Relaxed structures: amorphous Si73Mg27 oxynitride with 55% N

A learned potential made each cell by melting and quenching, and DFT then relaxed it at 0 K.

A cell of the glass, with its volume free (Mg12N32O26Si31), relaxed in r2SCAN+rVV10:
101
Lattice="10.6674 0 0 0 10.6674 0 0 0 10.6674" pbc="T T T"
N 3.105 1.437 0.168
Si 1.425 1.459 0.277
N 10.557 5.379 0.346
O 3.647 9.501 0.271
Si 1.606 5.772 0.397
O 1.971 7.434 0.435
Si 3.604 7.927 0.544
Mg 6.48 4.685 1.123
O 7 9.369 1.234
O 7.184 2.304 1.322
O 9.639 3.008 1.324
N 2.793 4.968 1.266
Si 10.438 10.589 1.521
Si 9.728 4.622 1.62
N 10.007 8.84 1.649
N 1.059 0.935 1.923
N 4.283 7.404 1.937
O 8.251 5.177 1.975
N 8.935 0.386 2.238
Si 8.581 2.096 2.237
Si 8.437 9.399 2.167
Si 3.852 5.795 2.423
Mg 5.756 8.519 2.714
N 5.302 5.009 2.792
O 10.633 5.075 2.936
Mg 10.621 7.219 3.101
Mg 1.745 4.19 3.162
O 7.772 8.379 3.353
O 3.16 0.092 3.456
Si 1.705 0.923 3.47
N 8.687 2.828 3.73
O 2.832 5.738 3.698
Mg 8.753 4.894 3.987
O 1.321 8.018 4.148
N 1.818 2.435 4.165
O 0.689 10.555 4.28
Si 5.732 4.769 4.384
N 5.424 9.487 4.445
O 9.412 6.749 4.58
Si 3.94 10.165 4.743
N 6.223 3.218 4.847
Si 7.978 7.445 4.823
O 7.374 0.704 4.878
Si 7.663 2.333 4.932
N 7.006 5.993 5.074
Mg 2.73 7.028 5.096
Si 1.153 9.273 5.152
Si 6.677 10.047 5.469
Si 1.624 2.426 5.846
Mg 4.659 2.571 5.827
N 4.699 5.278 5.776
N 2.776 9.362 5.831
O 4.14 0.724 5.874
N 7.656 8.655 5.984
O 0.292 3.35 6.279
O 2.935 3.366 6.31
O 0.068 8.918 6.298
N 8.375 2.663 6.521
Si 6.112 5.803 6.607
N 2.115 6.026 6.695
N 1.579 1.069 6.777
Si 3.33 4.885 6.824
Si 2.874 0.12 6.94
Mg 0.212 5.492 6.992
N 6.296 10.278 7.162
Si 9.852 2.81 7.403
Si 6.818 8.689 7.537
N 5.971 7.175 7.61
N 5.591 2.318 7.713
Si 7.198 2.997 7.65
N 6.711 4.642 7.771
O 9.612 6.931 7.758
Si 10.435 8.347 7.771
Si 5.384 0.647 8.134
O 10.002 1.434 8.229
N 3.798 0.024 8.391
N 9.908 4.229 8.402
N 3.922 4.734 8.42
Mg 2.605 6.829 8.48
O 9.575 9.45 8.63
Si 5.301 3.912 8.749
O 1.128 8.185 8.662
Mg 8.377 5.617 8.83
O 7.723 2.723 9.187
Si 9.626 0.307 9.309
N 6.807 8.67 9.303
O 1.603 5.417 9.437
Si 5.918 7.18 9.362
Si 0.339 4.238 9.684
O 4.289 7.307 9.798
N 5.695 0.542 9.977
Si 3.9 0.231 10.127
N 8.164 0.475 10.11
N 1.145 2.945 10.25
O 6.779 6.076 10.155
N 5.527 3.385 10.337
Si 6.995 10.008 10.32
Si 6.758 2.075 10.402
Mg 0.465 8.678 10.448
N 0.246 0.147 10.471
Mg 3.296 3.447 10.498

A cell of the glass, with its volume free (Mg11N32O27Si32), relaxed in r2SCAN+rVV10:
102
Lattice="10.4726 0 0 0 10.4726 0 0 0 10.4726" pbc="T T T"
Si 8.819 8.419 0.008
Si 3.633 7.646 0.122
O 9.833 5.153 0.203
O 2.5 8.718 0.31
O 5.241 8.31 0.457
O 5.871 0.515 0.609
Si 4.614 1.532 0.808
N 8.266 7.079 0.889
N 7.568 3.825 0.996
N 9.742 9.283 1.105
Si 9.64 0.503 1.223
Si 0.729 2.671 1.227
Si 5.937 4.291 1.181
O 3.444 6.358 1.171
N 0.796 0.992 1.272
O 5.026 2.957 1.433
Si 9.706 6.174 1.521
O 3.608 0.594 1.658
Mg 6.351 7.082 1.722
N 1.936 3.72 1.92
N 0.867 6.473 1.865
Si 2.228 5.509 1.96
N 9.791 2.89 2.258
Si 8.465 3.975 2.51
N 5.839 5.299 2.491
O 8.566 0.521 2.553
Mg 0.894 8.28 2.81
Mg 8.359 8.972 2.79
N 8.957 5.533 2.943
Si 3.323 0.538 3.203
O 6.557 8.189 3.331
Si 9.03 1.816 3.478
Si 2.465 3.353 3.496
N 3.135 4.998 3.573
O 3.476 2.068 3.696
O 2.016 10.143 3.736
N 7.841 3.036 3.781
Si 4.972 5.038 3.869
O 4.356 9.925 3.929
N 9.667 8.074 4.019
N 2.375 7.643 4.224
Si 9.166 6.496 4.408
Si 3.038 9.08 4.648
O 1.45 2.941 4.693
N 9.788 1.093 4.758
Si 6.19 7.511 4.764
Si 2.987 6.243 4.884
N 4.795 6.474 4.871
O 6.441 1.214 5.006
Si 6.662 2.779 4.974
N 5.318 3.834 4.994
N 7.614 6.576 5.305
Mg 9.933 9.589 5.338
O 10.127 5.64 5.455
Si 0.496 1.91 5.587
Mg 5.376 10.342 5.658
N 2.306 5.356 6.194
N 6.219 8.525 6.204
O 1.209 0.58 6.293
N 3.446 9.464 6.26
Mg 3.775 3.82 6.538
Si 0.605 4.86 6.532
Mg 6.488 5.144 6.524
N 10.376 3.147 6.63
N 7.306 3.246 6.624
Si 7.594 7.632 6.738
O 8.942 8.569 6.905
Si 2 9.839 7.081
N 1.131 8.412 7.299
O 5.14 1.427 7.363
Si 8.864 2.838 7.367
Mg 4.683 8.38 7.61
Si 6.621 2.064 7.74
O 4.994 4.81 7.71
N 8.132 1.221 7.756
O 2.892 2.508 7.781
O 7.274 6.578 7.929
Mg 2.024 6.654 7.944
Si 10.149 8.642 8.09
N 0.509 5.338 8.155
O 2.546 0.046 8.471
Si 3.907 1.003 8.466
N 10.171 10.121 8.85
N 8.854 3.707 8.906
O 4.941 9.993 8.883
N 3.88 7.011 8.987
Si 8.653 0.291 9.104
Si 4.499 5.405 9.11
O 9.602 7.584 9.233
O 6.506 2.589 9.303
Si 2.596 3.037 9.347
Si 10.433 4.338 9.358
Mg 8.183 5.877 9.516
O 3.197 4.525 9.557
N 7.566 9.398 9.674
N 3.721 1.853 9.911
N 0.993 3.117 9.973
Si 7.951 2.816 10.143
Si 5.942 9.653 10.159
Mg 1.364 10.169 10.236
O 5.665 5.211 10.272
N 8.709 1.337 10.465

A cell of the glass, with its volume free (Mg12N32O26Si31), relaxed in r2SCAN+rVV10:
101
Lattice="10.6785 0 0 0 10.6785 0 0 0 10.6785" pbc="T T T"
N 1.01 5.006 0.004
Si 4.461 6.046 0.079
Si 0.539 9.038 0.232
Mg 6.994 4.136 0.468
N 4.947 7.617 0.46
N 6.818 1.845 0.927
Si 6.604 7.525 0.923
Mg 0.304 1.476 1.036
N 3.952 1.995 0.95
Mg 2.768 3.658 0.982
O 7.278 6.018 1.307
Mg 3.202 8.956 1.285
N 3.94 5.221 1.423
Si 5.353 1.76 1.764
O 0.98 8.801 1.767
O 8.722 4.065 1.906
Mg 0.035 4.709 1.902
O 1.293 3.02 2.03
N 6.686 8.297 2.414
Mg 7.964 1.78 2.628
N 6.157 4.209 2.747
Si 7.654 5.04 2.712
Si 4.655 5.15 2.938
N 10.481 1.318 3.065
N 3.985 9.307 3.162
N 8.239 10.481 3.301
N 5.695 1.572 3.369
Si 1.155 2.247 3.531
N 0.164 6.093 3.51
Si 5.278 8.223 3.509
Mg 0.417 8.298 3.541
Si 7.785 8.929 3.635
N 4.8 6.575 3.942
N 4.07 3.906 3.99
N 2.448 1.191 4.143
Si 5.605 3.108 4.082
Si 9.445 0.593 4.221
N 8.015 5.582 4.215
Si 2.93 10.092 4.247
N 9.077 8.091 4.436
Si 9.417 6.427 4.505
O 8.521 1.994 4.593
N 1.247 3.632 4.619
O 6.347 8.887 4.671
Mg 5.874 0.141 4.774
Si 0.911 5.343 4.886
N 1.598 9.281 4.882
Si 2.869 3.937 5.177
N 6.381 3.213 5.537
N 2.549 5.622 5.486
Si 4.073 6.46 5.596
N 9.91 10.616 5.659
Si 2.845 1.294 5.827
Mg 6.777 5.175 5.763
N 3.94 10.62 5.754
Si 7.582 2.107 5.947
O 4.088 8.067 5.859
N 10.289 5.894 5.963
Si 0.741 10.124 6.111
N 6.97 0.603 6.425
N 3.258 2.808 6.403
Mg 9.229 8.869 6.4
O 1.57 0.777 6.735
N 5.105 5.85 6.785
Si 4.149 9.324 6.833
O 8.587 2.681 7.115
N 0.426 9.287 7.592
Si 10.285 6.005 7.662
O 7.133 4.77 7.798
Si 6.97 10.412 7.802
O 8.021 9.125 7.945
O 5.474 9.544 7.869
O 3.104 8.848 8.026
Si 3.072 3.001 8.106
O 9.085 7.059 8.117
Si 8.366 3.776 8.247
Si 5.472 4.989 8.163
N 1.098 6.597 8.223
O 1.692 3.872 8.324
Si 1.521 8.279 8.314
O 4.448 3.783 8.503
N 9.814 4.592 8.566
Mg 0.957 0.809 8.804
N 2.81 1.628 9.029
O 7.593 0.408 9.19
Si 8.612 8.189 9.204
O 5.379 1.412 9.372
Si 0.473 3.903 9.441
Mg 4.534 8.783 9.515
O 7.659 3.06 9.567
O 3.31 6.072 9.61
O 5.727 5.373 9.824
Si 1.701 6.318 9.821
Si 6.862 1.624 9.952
O 0.086 2.428 9.965
Si 3.927 1.124 10.149
N 1.729 8.087 10.098
O 7.348 7.934 10.181
O 9.755 8.565 10.285
O 3.872 10.225 10.571
O 0.665 10.608 10.569

A cell of the glass, with its volume free (Mg12N32O26Si31), relaxed in r2SCAN+rVV10:
101
Lattice="10.4609 0 0 0 10.4609 0 0 0 10.4609" pbc="T T T"
Si 0.063 9.292 0.135
N 6.893 5.364 0.382
Mg 7.679 10.157 0.493
N 9.814 0.288 0.598
N 7.91 7.907 0.613
Si 6.351 7.023 0.672
Si 2.973 2.478 0.765
Si 0.263 3.604 0.825
O 4.181 9.21 0.914
N 3.386 4.17 0.972
N 1.293 2.229 1.123
N 9.013 3.415 1.129
N 4.168 1.471 1.161
O 10.452 8.065 1.256
Si 7.942 4.712 1.635
N 2.727 6.953 1.564
Si 0.393 0.955 1.855
N 0.914 4.855 1.881
Si 2.657 5.307 2.004
Si 8.975 7.657 1.996
Si 4.125 7.878 2.018
Mg 3.28 0.088 2.188
N 7.452 0.93 2.171
N 5.627 7.102 2.161
Si 8.448 2.323 2.395
N 8.868 5.969 2.4
O 1.347 10.226 2.384
Mg 5.548 1.983 2.457
N 7.255 3.581 2.854
N 9.976 1.838 3.072
Mg 1.641 8.235 3.062
Si 10.385 5.481 3.196
N 8.716 8.792 3.24
N 3.654 8.885 3.325
Si 7.63 10.208 3.393
O 3.334 5.082 3.455
O 6.245 9.33 3.522
O 0.51 6.829 3.813
N 4.796 0.985 4.103
Mg 6.652 7.246 4.114
Si 4.805 9.773 4.199
Si 0.294 2.565 4.435
O 1.952 2.624 4.526
N 10.286 4.3 4.536
Si 6.909 3.885 4.575
Si 4.216 5.01 4.813
N 8.252 0.159 4.909
N 5.26 3.601 4.869
Si 8.846 8.947 5.035
N 7.642 5.335 5.111
N 4.97 6.464 5.227
O 2.466 7.777 5.443
Si 4.979 1.908 5.498
N 8.004 2.892 5.513
O 10.459 9.02 5.59
Si 8.923 4.34 5.655
O 4.755 9.197 5.725
O 10.406 1.807 5.77
N 7.716 8.11 5.849
O 2.988 4.61 5.868
Si 4.068 7.724 5.876
Si 2.582 2.977 6.018
Si 7.901 1.291 6.194
Mg 1.085 5.237 6.299
Si 1.185 8.138 6.382
O 6.214 1.365 6.491
N 3.729 1.975 6.622
Mg 7.045 6.482 6.717
Mg 0.065 0.29 6.832
O 9.66 4.719 7.099
O 1.48 3.369 7.195
O 0.762 6.873 7.194
O 1.701 9.377 7.323
O 4.109 7.62 7.505
N 8.598 0.637 7.608
Mg 7.613 9.243 7.62
O 5.879 5.623 8.191
O 7.726 7.379 8.393
Mg 4.62 1.641 8.476
N 1.109 0.984 8.599
Si 1.485 2.626 8.665
Si 4.578 6.62 8.664
Si 2.095 10.087 8.731
O 7.991 4.033 8.797
Si 9.548 4.679 8.774
O 3.745 10.133 8.934
N 3.283 5.682 9.127
Mg 9.571 1.396 9.227
Si 6.589 4.627 9.331
O 9.625 8.806 9.309
N 2.986 2.747 9.41
O 5.344 3.56 9.435
N 0.181 3.492 9.468
Si 8.8 7.379 9.554
O 6.215 10.197 9.625
N 9.859 6.068 9.658
Si 3.763 4.234 9.777
N 5.327 7.63 9.816
Si 4.885 9.315 9.917
O 1.592 9.094 9.978
Mg 1.593 6.689 10.175

A cell of the glass, with its volume free (Mg11N32O25Si31), relaxed in r2SCAN+rVV10:
99
Lattice="10.3851 0 0 0 10.3851 0 0 0 10.3851" pbc="T T T"
N 9.687 3.311 0.021
O 2.679 2.677 0.11
O 6.571 9.433 0.179
N 6.969 4.059 0.271
N 8.423 0.801 0.352
N 6.527 6.787 0.372
Si 9.867 1.664 0.514
Si 2.812 5.533 0.481
O 3.028 7.097 0.896
O 0.793 8.446 0.887
Si 10.302 4.65 0.994
O 4.924 2.55 1.128
Si 7.254 5.441 1.245
O 8.968 5.641 1.157
Mg 6.781 2.122 1.413
Si 6.485 8.272 1.35
Mg 1.413 10.267 1.359
Si 3.455 2.947 1.609
Si 1.924 7.822 1.819
N 3.167 4.643 1.937
N 0.065 1.411 2.104
O 7.957 8.468 2.134
Mg 8.846 0.176 2.449
N 0.555 4.122 2.5
N 5.302 8.314 2.522
O 2.638 9.137 2.498
N 6.643 5.495 2.79
N 2.585 2.133 2.86
Si 0.859 2.524 3.075
Si 1.882 5.069 3.052
N 1.601 6.755 3.073
N 7.479 1.484 3.221
Si 4.075 9.081 3.357
N 10.114 9.098 3.371
Mg 5.109 6.519 3.557
Si 8.728 8.175 3.608
N 4.454 0.21 3.953
O 8.83 6.588 4.011
Mg 6.417 0.039 4.246
Si 7.595 5.507 4.163
Si 3.165 1.225 4.25
Si 7.448 2.631 4.432
O 8.275 4.056 4.36
O 1.907 0.192 4.548
Si 0.685 9.529 4.648
Si 2.151 6.931 4.702
N 3.692 7.848 4.651
O 5.896 3.092 4.756
N 2.221 5.102 4.756
N 7.707 8.866 4.808
N 0.69 2.683 4.875
N 3.352 2.453 5.504
N 6.49 6.135 5.473
O 10.074 0.137 5.57
N 1.142 8.097 5.615
Si 2.031 3.616 5.685
Si 9.954 1.787 5.778
N 8.245 2.005 5.851
Si 7.048 7.77 5.926
Si 4.982 2.676 6.053
O 5.708 1.164 6.364
Si 4.162 8.035 6.379
N 5.732 8.747 6.578
Si 5.447 5.463 6.845
N 4.046 6.404 6.784
Mg 9.016 9.285 6.754
O 8.209 7.579 7.042
O 1.684 4.127 7.207
N 5.184 3.83 7.257
Si 1.542 8.401 7.279
Si 5.999 10.274 7.347
N 3.126 8.969 7.447
Si 8.218 1.698 7.524
N 9.991 1.857 7.551
O 0.472 9.597 7.783
N 7.65 0.09 7.993
Mg 2.702 5.652 8.018
O 2.23 1.351 8.103
O 1.238 7.103 8.191
Si 0.69 0.782 8.269
O 6.16 6.076 8.289
O 7.596 2.765 8.549
O 5.015 0.115 8.583
Mg 0.33 4.154 8.612
O 8.913 5.102 8.738
Mg 7.919 6.835 8.778
Si 3.871 9.407 9.032
O 4.617 8.014 9.389
Mg 5.224 3.617 9.481
O 8.832 8.501 9.525
Si 8.236 3.868 9.586
Si 5.218 6.547 9.607
N 4.015 5.318 9.687
Si 2.429 1.248 9.758
Si 7.949 9.87 9.775
Mg 0.169 7.369 9.853
N 0.689 0.916 9.956
N 3.072 10.2 10.261
N 1.129 5.379 10.379

A cell of the glass, with its volume free (Mg11N32O27Si32), relaxed in r2SCAN+rVV10:
102
Lattice="10.5885 0 0 0 10.5885 0 0 0 10.5885" pbc="T T T"
O 1.002 9.421 0.183
Si 7.574 0.242 0.317
O 7.405 7.754 0.351
N 6.051 10.068 0.364
O 3.478 9.912 0.451
N 9.11 3.343 0.613
Si 3.456 2.568 0.674
Si 9.84 4.879 0.748
O 1.898 1.558 0.792
O 6.267 3.919 0.846
Si 2.061 10.488 0.885
N 4.612 1.508 1.095
Si 7.574 2.903 1.185
Mg 0.173 2.409 1.389
O 8.558 5.736 1.401
Si 7.261 6.72 1.539
Si 4.773 10.424 1.512
N 3.634 4.113 1.622
N 5.553 6.27 1.6
N 2.686 6.863 1.636
O 8.304 0.146 1.737
N 0.668 4.553 1.878
Si 5.274 4.619 1.942
Si 2.373 5.235 2.047
Mg 0.955 8.158 2.097
O 4.772 8.786 2.192
Si 4.229 7.272 2.255
O 1.827 10.062 2.48
N 7.536 2.515 2.815
N 9.779 8.923 2.95
N 10.369 1.203 3.03
O 10.483 6.628 3.089
O 7.593 7.209 3.132
Si 9.21 10.488 3.061
O 4.719 0.228 3.219
O 5.946 4.522 3.491
Si 1.278 0.609 3.622
Si 0.476 5.165 3.568
Si 9.201 7.54 3.632
N 2.155 5.252 3.824
N 2.394 1.8 3.915
Si 6.488 2.973 4.018
N 4.295 7.053 3.984
Mg 9.257 2.66 4.243
Si 3.931 1.203 4.334
Mg 4.567 9.113 4.342
Mg 6.184 6.364 4.487
N 8.691 0.003 4.792
N 5.022 2.471 4.753
N 10.262 4.502 4.874
Si 3.257 6.073 4.881
O 0.898 10.256 4.964
O 9.087 6.965 5.155
O 7.604 2.988 5.271
Mg 1.672 3.106 5.415
N 3.824 0.075 5.624
Si 10.162 0.247 5.707
O 10.495 1.914 5.863
N 3.932 4.876 5.911
N 5.988 9.162 5.866
Si 9.621 5.662 6.027
Si 7.521 10.051 5.971
Si 4.536 3.313 6.213
O 2.667 6.876 6.249
N 6.336 6.479 6.48
Si 5.184 0.015 6.641
N 6.717 0.849 6.621
Si 7.315 2.436 6.862
N 3.165 2.564 6.902
O 8.421 4.983 6.885
Si 6.551 8.009 7.122
N 8.108 8.832 7.057
N 6.003 3.578 7.175
O 10.58 6.247 7.196
Si 3.181 5.646 7.279
N 9.947 0.1 7.375
Mg 2.678 0.504 7.397
Si 6.839 5.166 7.369
Si 10.18 1.818 7.663
N 8.669 2.521 7.868
N 1.905 4.74 7.987
O 4.585 0.219 8.136
Si 9.073 9.51 8.256
Si 2.376 3.093 8.359
O 2.275 9.406 8.419
N 1.023 2.066 8.466
O 4.138 6.082 8.501
Si 0.717 5.823 8.625
N 5.85 8.276 8.646
Mg 3.832 8.066 8.799
O 10.194 8.494 8.817
O 6.963 5.127 8.993
Mg 8.702 4.097 9.121
O 1.639 7.115 9.235
Si 1.123 8.672 9.249
Mg 5.1 4.617 9.498
N 3.581 3.028 9.625
N 8.099 9.932 9.577
Mg 5.152 1.195 9.716
N 10.251 5.31 9.789
Si 6.722 8.842 9.925
O 7.198 1.789 10.575
